Relaxed surfaces of TaCuGa2 (P4/mmm)

Miller indices refer to the conventional cell with roughly a = 4.0 Å, c = 3.8 Å. A slab's termination, or an adsorbate's site, needn't be the most stable one. Unless it was free, the lattice is the bulk crystal's, which may come from another functional.

A (100) slab (2 Cu, 4 Ga and 2 Ta atoms), relaxed in RPBE with the first 4 atoms held:
8
Lattice="3.8371 0 0 0 4.0031 0 0 0 20.9047" pbc="T T F"
Ga 1.919 0 6.122
Cu 0 2.002 6.279
Ta 0 0 8.202
Ga 1.919 2.002 8.202
Ga 1.919 0 10.196
Cu 0 2.002 10.198
Ta 0 0 12.066
Ga 1.919 2.002 12.45

A (100) slab (2 Cu, 4 Ga and 2 Ta atoms), relaxed in RPBE with the first 4 atoms held:
8
Lattice="3.8371 0 0 0 4.0031 0 0 0 20.9047" pbc="T T F"
Ga 1.919 2.002 5.948
Ta 0 0 6.334
Ga 1.919 0 8.202
Cu 0 2.002 8.202
Ta 0 0 10.171
Ga 1.919 2.002 10.267
Cu 0 2.002 12.141
Ga 1.919 0 12.3

A (100) slab with OH added as an adsorbate (4 Cu, 8 Ga, 1 H, 1 O and 4 Ta atoms), relaxed in RPBE with the first 8 atoms held:
18
Lattice="3.8371 4.0031 0 -3.8371 4.0031 0 0 0 20.9047" pbc="T T F"
Ga -1.919 4.003 6.122
Ga 1.919 4.003 6.122
Cu 0 2.002 6.279
Cu 0 6.005 6.279
Ta 0 0 8.202
Ga -1.919 2.002 8.202
Ga 1.919 2.002 8.202
Ta 0 4.003 8.202
Cu -0.008 1.991 10.229
Ga -1.963 4.003 10.206
Ga 1.954 4.003 10.212
Cu -0.008 6.015 10.229
Ta -0.01 4.003 12.04
Ga 1.906 1.994 12.372
Ta 3.812 4.003 12.361
Ga 1.906 6.012 12.372
O -3.822 4.004 14.307
H 3.044 4.002 14.841

A (100) slab with OH added as an adsorbate (4 Cu, 8 Ga, 1 H, 1 O and 4 Ta atoms), relaxed in RPBE with the first 8 atoms held:
18
Lattice="3.8371 4.0031 0 -3.8371 4.0031 0 0 0 20.9047" pbc="T T F"
Ga -1.919 4.003 6.122
Ga 1.919 4.003 6.122
Cu 0 2.002 6.279
Cu 0 6.005 6.279
Ta 0 0 8.202
Ga -1.919 2.002 8.202
Ga 1.919 2.002 8.202
Ta 0 4.003 8.202
Cu -0.036 1.991 10.115
Ga -1.966 4.116 10.245
Cu 0.049 5.952 10.216
Ga 2.053 3.883 10.334
Ta -0.019 3.913 12.123
Ga 1.72 6.152 12.266
Ta 0.916 1.29 12.518
Ga 2.501 3.819 13.111
O -1.238 4.831 13.694
H -0.771 5.541 14.171
